Relaxed structures from a DFT study of interstitial H in SiO2 (P3221)

They can include metastable forms and reference structures, such as a clean host or a free molecule. Learned potentials proposed many of the starting structures, and made any amorphous part.

A periodic cell (HO96Si48, charge +1), relaxed in HSE06:
145
Lattice="-12.2981 4.2602 0 -2.4596 -12.7805 0 7.3788 4.2602 10.8321" pbc="T T T"
Si -6.081 -10.513 0.001
Si -13.565 -6.211 0.007
Si -1.184 -2.006 0.016
Si -8.508 2.244 0.01
O -4.619 -10.264 0.64
O -2.195 -6.029 0.634
O -4.645 -1.801 0.647
O -12.014 2.485 0.638
O -7.15 -6.025 0.706
O -9.653 -1.816 0.722
O -7.059 2.474 0.66
O -12.106 -5.689 0.811
H -12.092 -4.701 0.902
O -9.663 -6.755 1.027
O -4.662 -6.736 1.148
O -12.098 -2.78 1.058
O -7.133 -2.489 1.115
O -2.19 -10.986 1.191
O -2.179 -2.495 1.185
O -9.539 1.799 1.165
O -4.599 1.78 1.185
Si -3.671 -10.774 1.834
Si -1.201 -6.576 1.773
Si -6.101 -6.516 1.831
Si -8.554 -2.261 1.819
Si -3.643 -2.272 1.816
Si -11.002 2.004 1.795
Si -6.057 1.997 1.828
Si -10.966 -6.491 1.881
O -11.662 -7.833 2.347
O -1.766 -7.926 2.44
O -11.483 0.617 2.446
O -1.708 0.609 2.436
O -6.59 -7.908 2.468
O -9.009 -3.652 2.496
O -4.144 -3.652 2.476
O -6.563 0.615 2.476
O -0.985 -5.457 2.897
O -3.598 -9.68 3.011
O -10.837 -5.412 3.035
O -6.022 -5.403 2.99
O -8.464 -1.127 2.956
O -3.591 -1.138 2.962
O 1.333 -1.128 2.952
O -6.014 3.134 2.975
Si -7.526 -8.523 3.629
Si -2.667 -8.528 3.643
Si -5.084 -4.264 3.634
Si -0.12 -4.285 3.588
Si -7.525 0.002 3.616
Si -2.633 -0.019 3.606
Si -10.035 4.271 3.585
Si -9.908 -4.246 3.687
O -1.091 -3.173 4.226
O -8.465 1.149 4.237
O -8.451 -7.363 4.264
O -3.588 -7.391 4.301
O -10.895 -3.133 4.278
O -6.022 -3.122 4.271
O -3.538 1.131 4.271
O 1.364 1.153 4.26
O -1.679 -0.663 4.731
O -9.016 3.665 4.672
O -1.677 -9.132 4.761
O -8.993 -4.872 4.843
O -4.162 -4.889 4.801
O 0.798 -4.895 4.763
O -6.622 -0.627 4.794
O -4.143 3.632 4.79
Si 1.31 -6.263 5.431
Si -6.085 -2.002 5.429
Si -1.16 -2.041 5.377
Si -8.526 2.292 5.37
Si -3.614 2.252 5.426
Si 1.309 2.278 5.419
Si -8.51 -6.282 5.464
Si -3.632 -6.258 5.455
O -2.156 -6.018 6.047
O 0.291 -1.789 6.026
O -7.071 2.526 6.019
O 2.771 2.517 6.042
O -7.068 -6.077 6.137
O -9.533 -1.764 6.07
O -4.624 -1.755 6.058
O -2.159 2.513 6.064
O -2.164 -2.527 6.542
O 2.764 -2.431 6.539
O 0.299 -6.763 6.578
O -7.071 -2.499 6.608
O -4.623 1.756 6.583
O 0.312 1.786 6.58
O -7.087 6.002 6.589
O -4.599 -6.736 6.656
Si -1.158 -6.512 7.214
Si -8.535 -2.265 7.231
Si -3.606 -2.266 7.195
Si 1.304 -2.25 7.192
Si -6.086 2.029 7.194
Si -1.146 2.016 7.214
Si 3.755 2.008 7.219
Si -6.055 -6.518 7.309
O 0.823 -3.643 7.845
O -1.654 0.615 7.824
O 3.211 0.631 7.845
O -1.693 -7.884 7.86
O 3.248 -7.896 7.891
O -4.133 -3.636 7.856
O -6.63 0.66 7.854
O -4.074 4.891 8.002
O -6.017 3.152 8.346
O -6.006 -5.356 8.438
O -1.076 -5.384 8.364
O 3.826 -5.4 8.39
O -3.515 -1.16 8.37
O 1.349 -1.136 8.359
O -1.083 3.112 8.394
O 3.828 3.125 8.378
Si 2.299 -8.521 9.037
Si -5.003 -4.261 9.049
Si -0.124 -4.256 8.999
Si -7.576 0.043 8.994
Si -2.58 -0.002 8.976
Si 2.281 0.008 9.004
Si -0.146 4.26 9.025
Si -5.099 4.252 9.071
O -1.054 -3.1 9.633
O -3.535 1.123 9.624
O 1.367 -7.379 9.682
O 3.786 -3.103 9.662
O 1.34 1.14 9.65
O -6.046 5.391 9.693
O -1.091 5.378 9.693
O -5.834 -3.08 9.794
O -4.051 -4.885 10.177
O 0.784 -4.876 10.179
O -6.63 -0.58 10.172
O -1.667 -0.6 10.166
O 3.216 -0.604 10.17
O 0.804 3.648 10.173
O 5.688 3.638 10.2
O -4.266 3.563 10.278
Si -1.163 -1.993 10.787
Si 3.719 -1.981 10.822
Si -3.675 2.18 10.828
Si 1.285 2.254 10.814

A periodic cell (HO96Si48, charge -1), relaxed in HSE06:
145
Lattice="-12.2981 4.2602 0 -2.4596 -12.7805 0 7.3788 4.2602 10.8321" pbc="T T T"
Si -8.528 -6.256 0.017
Si -3.567 -6.335 0.018
Si -1.158 -2.006 0.005
Si -13.329 -6.602 0.126
O -7.036 -6.04 0.593
O -9.55 -1.815 0.623
O -7.084 2.54 0.603
O -4.708 -10.175 0.677
H -12.995 -7.978 0.659
O -2.146 -6 0.697
O -11.902 -5.935 0.705
O -4.622 -1.761 0.653
O -12.027 2.5 0.68
O -4.665 1.739 1.12
O -9.537 1.833 1.078
O -4.601 -6.774 1.181
O -9.456 -6.712 1.245
O -11.995 -2.553 1.168
O -7.082 -2.476 1.156
O -2.174 -2.506 1.151
O -2.253 -10.823 1.259
Si -3.696 -10.673 1.833
Si -6.065 -6.523 1.79
Si -1.137 -6.538 1.832
Si -8.54 -2.258 1.797
Si -3.617 -2.264 1.809
Si -6.106 2.02 1.771
Si -10.958 2.051 1.792
Si -10.942 -6.48 1.854
O -4.127 -3.651 2.445
O -11.423 0.647 2.447
O -6.644 0.647 2.415
O -1.793 0.705 2.423
O -6.607 -7.883 2.459
O -1.698 -7.882 2.504
O -9.016 -3.63 2.481
O -11.36 -7.868 2.572
O -6.016 -5.387 2.937
O -8.494 -1.116 2.934
O -6.011 3.127 2.939
O -3.681 -9.594 3.043
O -10.881 -5.376 3.043
O -0.997 -5.395 2.965
O -3.553 -1.153 2.974
O 1.455 -1.121 2.971
Si -7.546 -8.518 3.604
Si -2.656 -8.51 3.635
Si -5.082 -4.256 3.595
Si -0.077 -4.235 3.589
Si -7.555 0.016 3.585
Si -2.645 0.024 3.596
Si -9.917 4.276 3.637
Si -9.945 -4.237 3.653
O -6.007 -3.095 4.211
O -1.03 -3.085 4.191
O -8.486 1.146 4.247
O -8.488 -7.391 4.259
O -3.56 -7.343 4.274
O -10.859 -3.081 4.298
O -3.612 1.103 4.296
O 1.415 1.14 4.266
O -6.613 -0.611 4.732
O -1.647 -0.587 4.709
O -1.724 -9.157 4.785
O -9 -4.862 4.803
O -4.18 -4.87 4.781
O 0.827 -4.839 4.782
O -9.048 3.624 4.841
O -4.171 3.619 4.768
Si -8.541 -6.274 5.421
Si -3.639 -6.237 5.433
Si 1.327 -6.217 5.448
Si -6.088 -1.987 5.383
Si -1.142 -1.972 5.352
Si -8.556 2.22 5.449
Si -3.654 2.246 5.432
Si 1.285 2.252 5.419
O -4.64 -1.724 6.03
O 0.292 -1.733 6.04
O -7.08 -6.091 6.059
O -2.178 -5.988 6.058
O -9.546 -1.71 6.14
O -7.112 2.39 6.131
O -2.189 2.481 6.056
O 2.719 2.52 6.104
O -7.1 -2.516 6.512
O -2.171 -2.486 6.472
O -4.62 -6.778 6.591
O 0.28 -6.717 6.57
O 2.713 -2.561 6.574
O 0.271 1.722 6.558
O -4.633 1.768 6.615
O -7.109 6.03 6.569
Si -6.079 -6.556 7.232
Si -1.179 -6.505 7.209
Si -3.617 -2.283 7.151
Si 1.266 -2.268 7.206
Si -1.179 1.974 7.206
Si 3.745 2.01 7.236
Si -8.506 -2.26 7.252
Si -6.085 1.936 7.293
O -4.102 -3.72 7.681
O -1.683 -7.904 7.828
O -9.048 -3.658 7.85
O 0.694 -3.625 7.85
O -1.696 0.601 7.86
O 3.245 0.624 7.884
O -4.128 4.845 7.889
O -6.504 0.554 7.979
O -6.018 -5.416 8.358
O -1.137 -5.407 8.387
O 3.914 -5.449 8.432
O -3.5 -1.215 8.353
O 1.371 -1.15 8.361
O -6.033 3.111 8.402
O -1.082 3.101 8.356
O 3.834 3.126 8.396
Si -5.046 -4.239 8.9
Si 2.325 -8.515 9.025
Si -0.216 -4.253 9.024
Si -2.621 -0.048 9.017
Si 2.333 -0.05 9.031
Si -5.075 4.23 9.043
Si -0.137 4.234 8.993
Si -7.374 -0.153 9.17
O -5.911 -2.996 9.39
O 1.404 -7.362 9.666
O -1.142 -3.123 9.69
O -3.563 1.094 9.652
O 1.405 1.069 9.721
O -5.987 5.39 9.685
O -1.06 5.355 9.67
O 3.957 -3.249 9.774
O -4.045 -4.891 9.993
O 3.281 -0.727 10.137
O 0.821 3.593 10.121
O 0.726 -4.878 10.166
O -1.666 -0.624 10.185
O -4.152 3.585 10.196
O 5.706 3.63 10.183
O -6.479 -0.82 10.278
Si -1.143 6.554 10.749
Si 1.271 -6.242 10.82
Si -3.632 2.197 10.825
Si 1.316 2.236 10.825

A periodic cell (HO96Si48, net moment 1 μB), relaxed in HSE06:
145
Lattice="-12.2981 4.2602 0 -2.4596 -12.7805 0 7.3788 4.2602 10.8321" pbc="T T T"
Si -6.097 -10.527 0.002
Si -13.491 -6.298 0.007
Si -3.647 -6.265 0.001
Si -6.095 -2.004 0.005
Si -1.164 -2.002 0.013
O -7.095 -6.023 0.636
O -4.635 -1.766 0.64
O -7.102 2.485 0.644
O -4.65 -10.275 0.655
O -12.052 -6.085 0.685
O -2.206 -5.99 0.657
O -9.552 -1.784 0.681
O -12.016 2.51 0.67
H -10.631 -4.266 0.898
O -2.209 -11.064 1.149
O -9.557 -6.737 1.131
O -12.047 -2.454 1.118
O -4.648 -6.775 1.158
O -7.087 -2.492 1.179
O -2.178 -2.497 1.164
O -9.559 1.742 1.154
O -4.644 1.763 1.162
Si -3.648 -10.787 1.808
Si -10.996 -6.529 1.819
Si -6.099 -6.521 1.802
Si -1.188 -6.497 1.796
Si -8.536 -2.261 1.839
Si -3.635 -2.261 1.804
Si -11.002 2 1.816
Si -6.097 2.002 1.807
O -1.69 -7.89 2.428
O -4.153 -3.642 2.446
O -11.468 -7.92 2.477
O -6.626 -7.895 2.451
O -9.013 -3.638 2.522
O 0.769 -3.635 2.464
O -6.605 0.624 2.463
O -1.719 0.623 2.458
O -3.542 -9.666 2.961
O -10.911 -5.423 2.994
O -6.022 -5.4 2.959
O -1.101 -5.399 2.971
O -8.475 -1.126 2.981
O -3.573 -1.147 2.969
O 1.396 -1.143 2.974
O -6.033 3.127 2.96
Si -7.556 -8.52 3.61
Si -2.607 -8.521 3.595
Si -9.988 -4.271 3.642
Si -5.083 -4.266 3.606
Si -0.164 -4.263 3.618
Si -7.532 0.005 3.627
Si -2.641 -0.008 3.619
Si -9.967 4.254 3.623
O -3.546 -7.39 4.247
O 1.392 1.143 4.245
O -8.489 -7.382 4.262
O -10.938 -3.128 4.258
O -6.014 -3.128 4.26
O -1.104 -3.13 4.265
O -8.459 1.144 4.281
O -3.574 1.127 4.274
O -1.657 -9.137 4.743
O -9.082 -4.89 4.82
O -4.147 -4.894 4.76
O 0.769 -4.89 4.774
O -6.597 -0.627 4.778
O -1.696 -0.631 4.767
O -9.057 3.637 4.802
O -4.163 3.632 4.764
Si -8.554 -6.278 5.436
Si -3.626 -6.272 5.406
Si 1.289 -6.269 5.419
Si -6.087 -2.011 5.419
Si -1.173 -2.005 5.418
Si -8.54 2.257 5.444
Si -3.636 2.261 5.418
Si 1.31 2.265 5.4
O -2.175 2.519 6.042
O -7.093 -6.034 6.061
O -2.175 -6.03 6.056
O -9.557 -1.769 6.066
O -4.634 -1.773 6.067
O 0.286 -1.767 6.053
O -7.092 2.497 6.101
O 2.756 2.501 6.064
O 0.288 1.778 6.547
O -4.632 -6.771 6.562
O 0.283 -6.768 6.576
O -7.096 -2.506 6.575
O -2.172 -2.496 6.585
O 2.743 -2.503 6.592
O -4.626 1.771 6.592
O -7.092 5.994 6.597
Si -6.082 -6.528 7.214
Si -1.172 -6.527 7.217
Si -8.548 -2.261 7.224
Si -3.627 -2.257 7.228
Si 1.282 -2.261 7.22
Si -1.166 2.012 7.193
Si 3.749 1.995 7.23
Si -6.076 2.001 7.251
O -1.687 0.623 7.814
O -1.689 -7.906 7.864
O 3.233 -7.896 7.878
O -4.138 -3.635 7.881
O 0.765 -3.643 7.862
O -6.584 0.617 7.895
O 3.21 0.624 7.875
O -4.146 4.877 7.858
O -6.004 -5.408 8.37
O -1.102 -5.408 8.375
O 3.83 -5.397 8.377
O -3.558 -1.127 8.377
O 1.34 -1.138 8.376
O -5.997 3.114 8.415
O -1.093 3.112 8.371
O 3.828 3.116 8.385
Si 2.301 -8.525 9.034
Si -5.078 -4.269 9.026
Si -0.165 -4.271 9.019
Si -7.531 -0.01 9.04
Si -2.601 0.012 8.992
Si 2.274 -0.003 9.028
Si -5.057 4.262 9.037
Si -0.163 4.252 9.022
O -3.518 1.17 9.637
O 1.362 -7.393 9.683
O -6.027 -3.139 9.666
O -1.101 -3.137 9.668
O 3.832 -3.13 9.683
O 1.342 1.134 9.681
O -5.992 5.396 9.691
O -1.101 5.39 9.665
O -1.636 -0.623 10.118
O -4.154 -4.895 10.19
O 0.768 -4.892 10.176
O -6.613 -0.647 10.203
O 3.202 -0.634 10.183
O 0.764 3.633 10.187
O 5.696 3.632 10.19
O -4.093 3.658 10.179
Si -1.162 -1.999 10.806
Si -3.611 2.264 10.823
Si -1.176 6.504 10.829

A periodic cell (HO96Si48, net moment 1 μB), relaxed in HSE06:
145
Lattice="-12.2981 4.2602 0 -2.4596 -12.7805 0 7.3788 4.2602 10.8321" pbc="T T T"
Si -8.532 -6.263 0
Si -3.599 -6.259 0.008
Si -1.17 -2.038 0.002
O -7.072 -6.025 0.635
O -9.536 -1.77 0.636
O -7.071 2.498 0.63
O -4.643 -10.249 0.652
O -11.989 -6.046 0.674
O -2.153 -6.008 0.666
O -4.626 -1.75 0.651
O -12.029 2.436 0.68
H -13.065 -8.526 0.893
O -2.186 -10.975 1.11
O -11.993 -2.512 1.147
O -2.186 -2.545 1.142
O -9.534 1.787 1.128
O -9.524 -6.752 1.173
O -4.614 -6.752 1.16
O -7.079 -2.495 1.157
O -4.624 1.746 1.153
Si -3.624 -10.756 1.79
Si -10.973 -6.52 1.832
Si -6.072 -6.519 1.8
Si -1.138 -6.517 1.81
Si -8.533 -2.255 1.801
Si -3.624 -2.266 1.803
Si -10.973 1.994 1.814
Si -6.076 2.001 1.797
O -6.588 -7.901 2.441
O -6.602 0.627 2.447
O -1.665 0.632 2.424
O -11.45 -7.897 2.517
O -1.662 -7.893 2.457
O -9.044 -3.632 2.455
O -4.158 -3.635 2.452
O -11.444 0.602 2.474
O -3.533 -9.656 2.963
O -10.913 -5.384 2.973
O -6.012 -5.405 2.965
O -1.04 -5.401 2.969
O 1.408 -1.159 2.99
O -8.469 -1.131 2.955
O -3.515 -1.146 2.957
O -5.998 3.122 2.952
Si -7.518 -8.525 3.601
Si -2.597 -8.52 3.611
Si -9.97 -4.253 3.619
Si -5.079 -4.266 3.614
Si -0.105 -4.265 3.619
Si -7.533 0.003 3.605
Si -2.583 0 3.591
Si -9.966 4.252 3.637
O -1.043 -3.115 4.241
O -3.523 1.131 4.243
O -8.448 -7.386 4.254
O -3.538 -7.385 4.255
O -10.898 -3.115 4.273
O -6.012 -3.131 4.269
O -8.465 1.141 4.257
O 1.383 1.136 4.253
O -1.632 -0.614 4.74
O -1.666 -9.147 4.769
O -9.034 -4.885 4.77
O -4.133 -4.888 4.762
O 0.805 -4.882 4.798
O -6.6 -0.626 4.76
O -9.06 3.633 4.816
O -4.123 3.627 4.754
Si -8.523 -6.268 5.412
Si -3.609 -6.264 5.41
Si 1.321 -6.264 5.438
Si -6.072 -1.997 5.414
Si -1.125 -1.993 5.396
Si -8.531 2.245 5.431
Si -3.603 2.249 5.4
Si 1.312 2.255 5.414
O -2.152 -6.024 6.048
O -4.61 -1.74 6.036
O -7.07 -6.028 6.06
O -9.529 -1.767 6.095
O 0.321 -1.758 6.06
O -7.07 2.49 6.055
O -2.151 2.49 6.051
O 2.765 2.495 6.06
O -2.147 -2.48 6.543
O -4.61 -6.758 6.574
O 0.305 -6.764 6.586
O -7.062 -2.486 6.588
O 2.772 -2.525 6.593
O -4.609 1.75 6.557
O 0.307 1.756 6.572
O -7.073 6.017 6.568
Si -6.063 -6.516 7.22
Si -1.155 -6.52 7.215
Si -8.512 -2.259 7.246
Si 1.314 -2.263 7.226
Si -3.601 -2.246 7.188
Si -6.059 1.995 7.208
Si -1.148 1.995 7.212
Si 3.774 2.002 7.218
O -4.121 -3.636 7.809
O -1.674 -7.9 7.857
O -9.017 -3.642 7.892
O 0.776 -3.635 7.871
O -6.584 0.619 7.852
O -1.663 0.615 7.859
O 3.256 0.627 7.872
O -4.118 4.886 7.87
O -5.991 -5.388 8.371
O -1.096 -5.396 8.369
O 3.862 -5.403 8.408
O -3.529 -1.146 8.365
O 1.393 -1.142 8.381
O -5.981 3.113 8.366
O -1.08 3.114 8.37
O 3.853 3.126 8.371
Si 2.331 -8.528 9.035
Si -0.162 -4.261 9.023
Si -5.036 -4.248 8.985
Si -7.495 0.004 9.031
Si -2.599 -0.006 9.017
Si 2.326 -0.003 9.028
Si -5.055 4.253 9.019
Si -0.143 4.251 9.014
O -5.955 -3.091 9.629
O 1.395 -7.388 9.677
O -1.094 -3.124 9.674
O 3.87 -3.123 9.687
O -3.535 1.134 9.659
O 1.387 1.13 9.679
O -6.002 5.384 9.659
O -1.08 5.384 9.664
O -4.071 -4.882 10.113
O 0.765 -4.893 10.179
O -6.53 -0.603 10.171
O -1.674 -0.626 10.183
O 3.263 -0.625 10.183
O -4.128 3.63 10.181
O 0.791 3.63 10.171
O 5.707 3.614 10.2
Si 1.295 -6.264 10.828
Si -6.047 -1.997 10.816
Si -3.61 2.249 10.822
Si 1.306 2.256 10.829
Si -1.139 6.523 10.802
